Relaxed surfaces of Sc2P3N7 (P-421m)

Miller indices refer to the conventional cell with roughly a = 7.1 Å, c = 4.8 Å. A slab's termination, or an adsorbate's site, needn't be the most stable one. Unless it was free, the lattice is the bulk crystal's, which may come from another functional.

A (101) slab (42 N, 18 P and 12 Sc atoms), relaxed in r2SCAN:
72
Lattice="7.2176 0 0 0 8.6642 0 0 0 27.191" pbc="T T F"
N 6.119 5.566 7.344
N 3.604 4.876 7.777
P 4.745 5.902 8.032
N 1.1 4.298 8.265
Sc 1.022 2.168 8.388
P 7.208 5.506 8.559
N 6.301 2.18 8.921
P 2.597 4.411 8.95
N 0.546 6.963 8.927
N 4.505 7.131 8.984
N 2.885 2.78 9.207
Sc 6.248 8.524 9.429
N 6.344 4.854 9.875
Sc 2.332 7.402 9.949
N 1.112 0.679 10.035
P 6.162 3.231 10.103
N 2.629 5.235 10.329
N 4.253 0.805 10.446
P 3.605 2.289 10.59
N 4.788 3.305 11.046
Sc 4.715 5.547 11.198
N 0.069 2.871 11.284
P 1.072 1.57 11.351
N 6.069 7.959 11.462
N 2.486 2.286 11.799
P 4.63 0.061 11.857
N 3.643 7.425 11.856
Sc 1.183 4.608 12.069
N 1.178 6.911 12.16
P 0.014 7.97 12.604
N 0.62 0.816 12.758
N 6.207 5.02 12.862
P 2.598 6.998 13.025
N 4.641 0.894 13.201
N 2.984 5.381 13.16
Sc 6.104 2.719 13.263
Sc 2.496 1.522 13.928
N 1.032 3.347 13.99
N 6.593 7.524 14.031
P 6.207 5.907 14.166
N 2.598 7.885 14.329
N 4.228 3.424 14.433
P 3.622 4.935 14.587
N 4.787 5.994 15.031
Sc 4.791 8.296 15.123
P 1.022 4.179 15.334
N 0.034 5.48 15.335
N 6.095 1.954 15.392
N 2.461 4.946 15.729
P 4.681 2.671 15.84
N 3.678 1.37 15.907
Sc 1.106 7.357 15.993
N 1.18 0.935 16.145
P 7.213 1.952 16.601
N 0.645 3.435 16.745
N 6.237 7.669 16.862
P 2.554 1.009 17.088
N 4.721 3.561 17.156
Sc 5.941 5.503 17.242
N 2.736 8.05 17.316
Sc 2.639 4.38 17.762
N 6.494 1.46 17.984
N 0.896 5.773 18.207
P 6.205 8.494 18.241
N 2.693 2.06 18.27
N 4.155 5.942 18.264
P 3.599 7.398 18.632
Sc 4.631 2.072 18.803
N 4.709 8.607 18.926
P 1.136 7.002 19.159
N 7.212 8.029 19.414
N 2.51 7.339 19.847

A (001) slab (42 N, 18 P and 12 Sc atoms), relaxed in r2SCAN:
72
Lattice="7.2176 0 0 0 7.2176 0 0 0 29.0827" pbc="T T F"
Sc 2.541 1.068 7.844
Sc 4.677 6.15 7.844
N 4.568 0.959 8.34
N 2.65 6.258 8.34
N 0.727 1.124 8.827
N 2.485 2.882 8.827
N 0 3.609 8.828
N 4.733 4.335 8.827
N 6.491 6.093 8.827
P 0.988 2.62 9.543
P 6.229 4.597 9.543
P 0 0 9.744
P 3.609 3.609 9.744
P 4.664 1.055 9.934
P 2.554 6.162 9.934
N 3.609 0 10.64
N 6.08 0.686 10.682
N 4.295 2.471 10.682
N 2.922 4.746 10.682
N 1.138 6.531 10.682
N 1.023 2.586 11.142
N 6.195 4.632 11.142
Sc 6.113 2.504 12.025
Sc 1.105 4.714 12.025
Sc 2.471 1.138 12.258
Sc 4.746 6.08 12.258
N 4.628 1.02 13.137
N 2.589 6.198 13.137
N 0.658 1.151 13.594
N 2.457 2.95 13.594
N 0 3.609 13.646
N 4.76 4.267 13.594
N 6.559 6.066 13.594
P 1.039 2.57 14.368
P 6.179 4.647 14.368
P 0 0 14.541
P 3.609 3.609 14.541
P 4.647 1.039 14.714
P 2.57 6.179 14.714
N 3.609 0 15.436
N 6.066 0.658 15.489
N 4.267 2.457 15.489
N 2.95 4.76 15.489
N 1.151 6.559 15.489
N 1.02 2.589 15.945
N 6.198 4.628 15.945
Sc 6.08 2.471 16.824
Sc 1.138 4.746 16.824
Sc 2.504 1.105 17.058
Sc 4.714 6.113 17.058
N 4.632 1.023 17.941
N 2.586 6.195 17.941
N 0.686 1.138 18.401
N 2.471 2.922 18.401
N 0 3.609 18.443
N 4.746 4.295 18.401
N 6.531 6.08 18.401
P 1.055 2.554 19.148
P 6.162 4.664 19.148
P 0 0 19.338
P 3.609 3.609 19.338
P 4.597 0.988 19.539
P 2.62 6.229 19.539
N 3.609 0 20.255
N 6.093 0.727 20.256
N 4.335 2.485 20.256
N 2.882 4.733 20.256
N 1.124 6.491 20.256
N 0.959 2.65 20.743
N 6.258 4.568 20.743
Sc 6.15 2.541 21.238
Sc 1.068 4.677 21.238

A (201) slab (56 N, 24 P and 16 Sc atoms), relaxed in r2SCAN:
96
Lattice="7.2176 0 0 0 11.9998 0 0 0 26.8504" pbc="T T F"
N 6.368 0.984 7.511
N 6.875 3.866 7.851
N 6.042 7.273 7.951
P 6.338 2.37 8.189
P 4.671 8.023 8.344
Sc 5.336 5.062 8.426
N 3.661 6.811 8.515
N 4.63 2.904 8.634
Sc 6.454 11.217 8.592
N 0.528 9.265 8.739
N 4.424 9.496 8.736
P 0.006 7.805 9.008
N 1.057 6.535 9.101
P 3.746 1.831 9.328
N 1.181 11.858 9.262
N 4.308 0.372 9.487
Sc 2.236 10.05 9.596
Sc 0.92 4.28 9.682
P 2.526 6.82 9.736
N 7.002 2.233 9.764
P 1.011 1.184 10.048
N 2.345 2.245 9.964
N 6.152 4.946 10.368
N 2.879 5.354 10.44
N 6.368 7.732 10.502
N 2.601 8.095 10.712
N 6.097 11.172 10.888
P 4.657 11.968 11.044
P 6.117 6.286 11.225
N 3.639 10.743 11.421
Sc 4.668 8.767 11.492
Sc 6.115 2.919 11.617
N 0.745 0.961 11.691
P 3.538 5.429 11.922
N 1.171 10.322 11.938
N 4.585 1.215 12.031
N 0.952 3.742 11.999
P 0.039 11.505 11.986
N 4.715 6.567 12.064
N 4.156 3.959 12.335
N 7.205 6.252 12.45
Sc 2.445 2.042 12.557
Sc 1.15 8.155 12.556
P 2.601 10.717 12.69
P 0.975 5.025 12.911
N 2.405 5.846 13.031
N 6.202 8.83 13.203
N 3.005 9.234 13.354
N 6.613 11.571 13.496
N 2.593 11.975 13.647
N 6.014 2.96 13.819
P 4.583 3.78 13.94
P 6.209 10.089 14.161
Sc 4.759 0.65 14.295
Sc 6.054 6.764 14.293
N 3.596 2.554 14.4
N 0.547 4.847 14.515
N 1.106 2.239 14.786
N 0.977 7.591 14.82
P 7.146 3.377 14.928
N 4.56 5.063 14.851
P 3.648 9.3 14.864
N 4.78 10.484 14.913
Sc 2.506 5.887 15.233
N 4.354 7.844 15.159
Sc 1.059 0.038 15.358
N 0.03 10.062 15.43
P 2.508 2.52 15.625
P 1.048 8.837 15.806
N 2.488 9.633 15.963
N 6.21 0.711 16.138
N 2.759 1.073 16.348
N 6.487 3.451 16.41
N 2.543 3.859 16.483
P 4.62 7.622 16.802
N 5.953 6.561 16.886
P 6.135 1.985 17.114
N 3.393 6.572 17.086
Sc 4.529 4.525 17.169
Sc 5.844 10.756 17.255
N 0.7 8.434 17.364
P 0.137 6.974 17.523
N 4.79 8.947 17.589
N 4.666 2.271 17.749
P 3.615 1 17.843
N 0.815 11.309 18.114
N 4.137 11.54 18.111
N 1.022 5.901 18.216
N 0.052 1.994 18.335
Sc 2.846 9.588 18.259
Sc 1.728 3.744 18.424
P 1.062 0.782 18.506
P 2.73 6.436 18.662
N 2.434 1.533 18.899
N 3.266 4.939 19
N 2.759 7.821 19.339

A (102) slab (70 N, 30 P and 20 Sc atoms), relaxed in r2SCAN:
120
Lattice="7.2176 0 0 0 15.2101 0 0 0 27.9355" pbc="T T F"
N 6.117 2.213 7.739
Sc 1.008 13.955 7.802
N 3.605 1.45 7.932
N 1.102 0.791 8.259
N 6.215 13.904 8.292
Sc 6.135 11.796 8.411
P 4.736 2.369 8.477
N 2.881 14.251 8.704
N 0.934 12.098 8.836
P 2.602 0.684 8.941
P 7.215 1.861 8.896
N 4.304 12.011 9.376
N 0.556 3.17 9.614
N 4.486 3.288 9.724
P 6.132 14.496 9.77
N 6.084 10.328 9.892
P 3.59 13.381 9.905
N 6.39 0.882 10.029
Sc 1.082 6.758 10.112
N 3.586 9.609 10.209
N 1.122 8.854 10.416
P 1.033 12.434 10.392
N 2.626 1.079 10.491
P 4.584 10.783 10.513
Sc 6.225 4.464 10.592
N 4.74 14.276 10.64
N 6.345 6.732 10.657
Sc 2.339 3.244 10.753
N 0.013 13.704 10.751
P 7.204 9.867 10.994
N 2.451 13.004 11.007
N 2.88 7.219 11.079
P 2.613 8.867 11.208
N 1.138 5.021 11.392
Sc 4.706 1.136 11.474
N 0.671 11.275 11.516
N 4.296 5.074 11.82
N 4.641 11.322 12.026
Sc 1.158 15.169 11.984
P 6.204 7.443 12.075
N 6.486 9.071 12.222
P 3.619 6.462 12.315
N 6.07 3.331 12.381
N 3.634 2.749 12.587
Sc 6.088 12.998 12.602
N 1.175 2.125 12.725
N 2.597 9.367 12.738
Sc 2.523 11.611 12.826
N 6.204 0.157 12.863
P 1.091 5.548 12.89
N 4.791 7.39 12.935
P 4.642 3.978 12.979
N 3.007 0.404 13.219
N 0.037 6.766 13.166
N 1.03 13.424 13.438
P 0.032 3.035 13.462
N 2.505 6.149 13.491
Sc 4.777 9.538 13.543
P 2.597 1.984 13.572
N 4.282 13.406 13.912
N 0.673 4.422 14.024
P 6.206 0.633 14.363
Sc 1.168 8.29 14.393
N 6.114 11.678 14.444
N 4.639 4.403 14.497
P 3.641 14.793 14.473
N 6.616 2.214 14.717
N 3.646 11.061 14.77
N 1.182 10.438 15.001
P 4.7 12.279 15.046
P 1.033 13.849 14.957
N 2.595 2.46 15.073
Sc 6.131 6.216 15.11
N 4.784 0.493 15.211
N 6.205 8.461 15.198
Sc 2.479 4.83 15.333
N 0.026 15.079 15.349
P 0.011 11.365 15.62
N 2.461 14.496 15.555
N 2.878 8.756 15.713
N 1.033 6.505 15.909
P 2.595 10.384 15.861
Sc 4.767 2.659 15.952
N 0.687 12.754 16.116
N 4.279 6.552 16.419
Sc 1.097 1.481 16.461
N 4.746 12.806 16.544
P 6.222 8.961 16.727
N 6.06 4.823 16.928
P 3.595 7.961 16.941
N 6.489 10.608 16.856
N 3.622 4.124 17.184
Sc 5.947 14.584 17.182
N 1.131 3.551 17.295
N 2.737 11.095 17.278
Sc 2.616 13.363 17.343
N 6.234 1.539 17.445
P 0.975 7.044 17.423
P 4.642 5.393 17.543
N 4.731 8.973 17.52
N 7.195 8.218 17.726
Sc 4.691 11.069 17.823
N 2.781 1.735 17.906
P 7.199 4.446 18.031
N 2.476 7.499 18.044
P 2.523 3.332 18.166
N 0.877 14.539 18.212
N 4.165 14.657 18.321
N 0.695 5.816 18.559
P 3.606 0.756 19.04
P 6.211 1.933 18.994
N 4.543 5.729 19.099
N 6.49 3.577 19.231
P 1.128 0.248 19.458
Sc 2.526 6.031 19.524
N 2.606 3.924 19.644
N 4.711 1.826 19.676
N 7.213 1.168 20.003
Sc 4.617 3.872 20.133
N 2.508 0.404 20.197
